Relaxed structures: R-3 CaSnO3(10-14) on F-43m ScPdSb(110)

2 cells of CaSnO3(10-14) on 3 of ScPdSb(110), with [20-2-1] along [1-1-2]; the film is strained by −0.4% and −4.8% in the plane and +2.3% along its normal. The learned potential PET-MAD placed the film on the substrate, for up to three pairs of terminations. DFT then relaxed up to 6 Å on each side of the interface, with the rest of the substrate held and the rest of the film rigid, and the same atoms of each slab alone.

The interface (28 Ca, 84 O, 30 Pd, 30 Sb, 30 Sc and 28 Sn atoms), relaxed in r2SCAN+rVV10:
230
Lattice="4.4745 6.3279 0 -8.949 6.3279 0 0 0 56" pbc="T T F"
Sb -6.704 6.231 6.644
Sb -2.229 6.231 6.644
Sb 2.246 6.231 6.644
Pd 0.005 1.503 6.909
Sc -2.232 3.106 6.929
Pd -4.469 7.831 6.909
Pd 0.005 7.831 6.909
Sc -6.707 9.434 6.929
Sc -2.232 9.434 6.929
Sb -4.473 3.171 9.03
Sb 0.001 3.171 9.03
Sc -4.471 6.318 9.003
Sc 0.003 6.318 9.003
Sb -4.473 9.499 9.03
Sc -4.471 12.646 9.003
Pd -2.237 4.744 9.065
Pd 2.237 4.744 9.065
Pd -2.237 11.072 9.065
Pd 0 1.582 11.271
Sc -2.237 3.164 11.271
Sc 2.237 3.164 11.271
Sb -6.712 6.328 11.271
Sb -2.237 6.328 11.271
Sb 2.237 6.328 11.271
Pd -4.474 7.91 11.271
Pd 0 7.91 11.271
Sc -2.237 9.492 11.271
Sc 0 0 13.508
Sb -4.475 3.164 13.508
Sb 0 3.164 13.508
Pd -6.712 4.746 13.508
Pd -2.237 4.746 13.508
Pd 2.237 4.746 13.508
Sc -4.474 6.328 13.508
Sc 0 6.328 13.508
Sb -4.474 9.492 13.508
Pd 0 1.582 15.745
Sc -2.237 3.164 15.745
Sc 2.237 3.164 15.745
Sb -6.712 6.328 15.745
Sb -2.237 6.328 15.745
Sb 2.237 6.328 15.745
Pd -4.474 7.91 15.745
Pd 0 7.91 15.745
Sc -2.237 9.492 15.745
Sc 0 0 17.982
Sb -4.475 3.164 17.982
Sb 0 3.164 17.982
Pd -6.712 4.746 17.982
Pd -2.237 4.746 17.982
Pd 2.237 4.746 17.982
Sc -4.474 6.328 17.982
Sc 0 6.328 17.982
Sb -4.474 9.492 17.982
Pd 0 1.582 20.22
Sc -2.237 3.164 20.22
Sc 2.237 3.164 20.22
Sb -6.712 6.328 20.22
Sb -2.237 6.328 20.22
Sb 2.237 6.328 20.22
Pd -4.474 7.91 20.22
Pd 0 7.91 20.22
Sc -2.237 9.492 20.22
Sb -0.016 3.176 22.421
Pd -6.703 4.748 22.448
Pd 2.243 4.738 22.436
Sc -0.007 6.301 22.45
Sb 0.005 9.487 22.429
Pd -2.254 4.765 22.461
Sc -4.479 6.331 22.48
Sb -4.466 9.483 22.454
Sc -4.475 12.65 22.463
Pd -0.026 1.613 24.643
Pd -0.002 7.849 24.605
Sc 2.208 3.146 24.669
Sc -2.285 3.177 24.692
Sb -6.703 6.343 24.696
Sb -2.24 6.339 24.749
Sb 2.223 6.343 24.662
Pd -4.476 7.922 24.714
Sc -2.203 9.462 24.671
Sb -4.393 3.166 26.75
Sb -0.079 3.379 26.727
Pd 2.23 4.683 26.735
Sb -4.452 9.595 26.802
Pd -2.281 10.989 26.812
Sc -0.003 0.026 26.9
Pd -2.308 4.87 27.043
Sc -4.664 6.395 27.201
Sc -0.088 6.585 27.306
O -4.263 8.106 28.356
O 1.135 5.847 28.638
O 0.054 0.543 28.7
O -5.536 5.491 28.669
O -1.057 7.375 29.193
Sn -2.772 6.197 29.389
O -5.725 10.204 29.392
Ca -1.707 2.899 29.75
Ca -0.923 9.694 29.718
Sn 1.368 3.138 29.844
Ca -7.115 6.174 29.993
Ca 3.128 5.912 30.09
Sn -4.483 8.932 30.305
Sn 0.14 6.202 30.403
O -1.527 5.004 30.552
O -2.928 10.217 30.595
O 1.657 7.522 30.65
O -6.303 8.082 30.774
O -3.457 7.303 30.985
O 1.234 4.712 31.301
O -4.071 3.345 31.657
O -8.71 6.229 31.737
O -5.942 5.532 32.319
O -0.377 6.856 32.298
O -1.272 2.518 32.364
O -4.79 9.65 32.371
Sn 1.286 8.021 32.62
Sn -3.273 10.936 32.653
Ca -1.04 4.657 32.873
Ca -5.647 7.616 32.947
Ca -2.389 7.561 33.066
Ca 2.282 4.374 33.23
Sn -4.692 4.278 33.343
Sn -0.205 1.096 33.355
O 2.395 6.59 33.606
O 1.438 2.23 33.687
O -3.043 5.416 33.669
O -2.051 9.663 33.67
O 0.609 8.913 34.309
O -3.866 12.077 34.309
O 0.266 4.569 34.731
O -4.209 7.733 34.731
O -0.58 1.751 35.353
O -5.054 4.915 35.353
O -1.564 6.95 35.432
O -6.038 10.114 35.432
Sn 1.058 2.876 35.696
Sn -3.417 6.04 35.696
Ca 3.211 5.93 35.911
Ca -1.264 9.094 35.911
Ca -2.531 2.536 36.176
Ca -7.006 5.7 36.176
Sn -0.377 5.588 36.392
Sn -4.852 8.752 36.392
O -2.23 4.679 36.659
O 1.26 6.714 36.735
O -6.704 7.843 36.659
O -3.214 9.878 36.735
O 0.417 3.896 37.357
O -4.057 7.061 37.357
O 0.075 9.044 37.778
O -4.4 12.208 37.778
O -0.771 6.226 38.4
O -5.245 9.39 38.4
O -1.755 1.934 38.479
O -6.229 5.098 38.479
Sn 0.866 7.351 38.743
Sn -3.608 10.515 38.743
Ca -1.455 4.077 38.959
Ca -5.929 7.241 38.959
Ca 1.752 3.847 39.223
Ca -2.722 7.011 39.223
Sn -0.568 0.572 39.44
Sn -5.043 3.736 39.44
O 2.054 5.991 39.706
O -2.421 9.155 39.706
O 1.069 1.698 39.782
O -3.406 4.862 39.782
O 0.226 8.372 40.404
O -4.248 11.536 40.404
O -0.117 4.028 40.826
O -4.591 7.192 40.826
O -0.962 1.21 41.447
O -5.437 4.374 41.447
O -1.946 6.409 41.526
O -6.42 9.573 41.526
Sn 0.675 2.335 41.79
Sn -3.799 5.499 41.79
Ca 2.829 5.389 42.006
Ca -1.646 8.553 42.006
Ca 1.561 8.323 42.27
Ca -2.914 11.487 42.27
Sn -0.759 5.048 42.487
Sn -5.234 8.212 42.487
O -2.612 4.138 42.753
O 0.878 6.173 42.83
O -7.087 7.302 42.753
O -3.597 9.337 42.83
O 0.035 3.356 43.451
O -4.439 6.52 43.451
O -0.308 8.503 43.873
O -4.782 11.667 43.873
O -1.152 5.689 44.47
O -5.626 8.853 44.47
O 2.344 7.705 44.597
O -2.13 10.869 44.597
Sn 0.478 6.813 44.841
Sn -3.996 9.977 44.841
Ca -1.864 3.545 45.019
Ca -6.338 6.709 45.019
Ca 1.375 3.323 45.286
Ca -3.099 6.487 45.286
Sn 3.528 6.354 45.573
Sn -0.947 9.518 45.573
O 0.678 1.156 45.887
O -3.796 4.32 45.887
O 1.661 5.476 45.867
O -2.814 8.64 45.867
O -0.14 7.855 46.487
O -4.615 11.019 46.487
O -0.489 3.49 46.787
O -4.963 6.654 46.787
O -2.256 5.916 47.446
O -6.731 9.08 47.446
O 3.211 6.941 47.709
O -1.264 10.105 47.709
Sn 0.368 1.864 47.888
Sn -4.107 5.028 47.888
Ca 2.182 4.844 48.146
Ca -2.292 8.008 48.146
Ca 1.242 7.922 48.253
Ca -3.232 11.086 48.253
Sn -1.026 4.596 48.435
Sn -5.501 7.76 48.435
O -2.852 3.723 48.825
O -7.327 6.887 48.825
O 0.312 6.007 48.865
O -4.162 9.171 48.865
O 0.046 3.163 49.376
O -4.428 6.327 49.376

The strained slab of R-3 CaSnO3(10-14) alone (28 Ca, 84 O and 28 Sn atoms), relaxed in r2SCAN+rVV10:
140
Lattice="4.4745 6.3279 0 -8.949 6.3279 0 0 0 33.6" pbc="T T F"
O 0.251 4.713 6.524
O -4.223 7.877 6.524
O -0.011 1.881 7.038
O -4.486 5.045 7.038
O -1.329 7.317 7.066
O -5.803 10.482 7.065
Sn 1.327 3.289 7.465
Sn -3.148 6.453 7.465
Ca 3.533 6.285 7.622
Ca -0.941 9.449 7.622
Ca -1.877 3.042 7.738
Ca -6.351 6.206 7.738
Sn -0.074 6.016 8.005
Sn -4.549 9.181 8.005
O 1.56 7.267 8.172
O -2.914 10.43 8.172
O -1.924 5.13 8.443
O -6.399 8.294 8.443
O 0.789 4.39 9.107
O -3.685 7.554 9.107
O -4.045 3.193 9.404
O -8.519 6.357 9.404
O -1.366 2.409 10.018
O -5.841 5.573 10.018
O -0.38 6.731 9.998
O -4.855 9.895 9.998
Sn 1.241 7.862 10.312
Sn -3.233 11.026 10.312
Ca -1.08 4.561 10.605
Ca -5.555 7.725 10.605
Ca 2.165 4.341 10.88
Ca -2.31 7.505 10.88
Sn -0.186 1.073 11.05
Sn -4.66 4.237 11.05
O 2.424 6.513 11.286
O -2.05 9.677 11.286
O 1.444 2.195 11.418
O -3.03 5.359 11.418
O 0.604 8.875 12.016
O -3.87 12.039 12.016
O 0.262 4.531 12.438
O -4.213 7.695 12.438
O -0.584 1.713 13.059
O -5.059 4.877 13.059
O -1.568 6.912 13.138
O -6.042 10.076 13.138
Sn 1.053 2.838 13.403
Sn -3.421 6.002 13.403
Ca 3.207 5.892 13.618
Ca -1.268 9.056 13.618
Ca -2.535 2.498 13.882
Ca -7.01 5.662 13.882
Sn -0.381 5.551 14.099
Sn -4.856 8.714 14.099
O -2.234 4.641 14.365
O 1.256 6.676 14.442
O -6.708 7.805 14.365
O -3.219 9.84 14.442
O 0.413 3.859 15.063
O -4.061 7.023 15.063
O 0.07 9.006 15.485
O -4.404 12.17 15.485
O -0.775 6.188 16.106
O -5.25 9.352 16.106
O -1.759 1.896 16.185
O -6.234 5.06 16.185
Sn 0.862 7.313 16.45
Sn -3.612 10.477 16.45
Ca -1.459 4.039 16.665
Ca -5.933 7.203 16.665
Ca 1.748 3.809 16.93
Ca -2.727 6.973 16.93
Sn -0.573 0.534 17.146
Sn -5.047 3.698 17.146
O 2.049 5.953 17.412
O -2.425 9.117 17.412
O 1.065 1.66 17.489
O -3.41 4.824 17.489
O 0.222 8.334 18.11
O -4.253 11.498 18.11
O -0.121 3.99 18.532
O -4.595 7.154 18.532
O -0.966 1.172 19.153
O -5.441 4.336 19.153
O -1.95 6.371 19.232
O -6.425 9.535 19.232
Sn 0.671 2.297 19.497
Sn -3.804 5.461 19.497
Ca 2.824 5.351 19.712
Ca -1.65 8.515 19.712
Ca 1.557 8.285 19.977
Ca -2.918 11.449 19.977
Sn -0.764 5.01 20.193
Sn -5.238 8.174 20.193
O -2.616 4.101 20.459
O 0.874 6.135 20.536
O -7.091 7.264 20.459
O -3.601 9.299 20.536
O 0.031 3.318 21.157
O -4.444 6.482 21.157
O -0.312 8.466 21.579
O -4.787 11.63 21.579
O -1.156 5.651 22.176
O -5.63 8.815 22.176
O 2.34 7.667 22.303
O -2.134 10.831 22.303
Sn 0.474 6.775 22.547
Sn -4 9.939 22.547
Ca -1.868 3.507 22.725
Ca -6.342 6.671 22.725
Ca 1.371 3.285 22.992
Ca -3.104 6.449 22.992
Sn 3.524 6.316 23.28
Sn -0.951 9.48 23.28
O 0.674 1.118 23.593
O -3.8 4.282 23.593
O 1.656 5.438 23.573
O -2.818 8.602 23.573
O -0.144 7.817 24.194
O -4.619 10.981 24.194
O -0.493 3.452 24.493
O -4.968 6.616 24.493
O -2.26 5.878 25.153
O -6.735 9.042 25.153
O 3.206 6.904 25.415
O -1.268 10.068 25.415
Sn 0.363 1.826 25.594
Sn -4.111 4.99 25.594
Ca 2.178 4.806 25.852
Ca -2.296 7.97 25.852
Ca 1.238 7.884 25.959
Ca -3.236 11.048 25.959
Sn -1.03 4.558 26.142
Sn -5.505 7.722 26.142
O -2.857 3.685 26.532
O -7.331 6.849 26.532
O 0.308 5.969 26.571
O -4.166 9.133 26.571
O 0.042 3.126 27.083
O -4.432 6.29 27.083
